Relaxed crystal structures

ZrGa2 (I41/amd), relaxed in BEEF-vdW:
{"group": "I4_1/amd", "origin": 2, "cell": {"a": 4.099, "c": 26.025}, "sites": [["Zr", "8e", 0, 0.25, 0.2999], ["Ga", "8e", 0, 0.25, 0.1242], ["Ga", "8e", 0, 0.25, 0.7864]]}
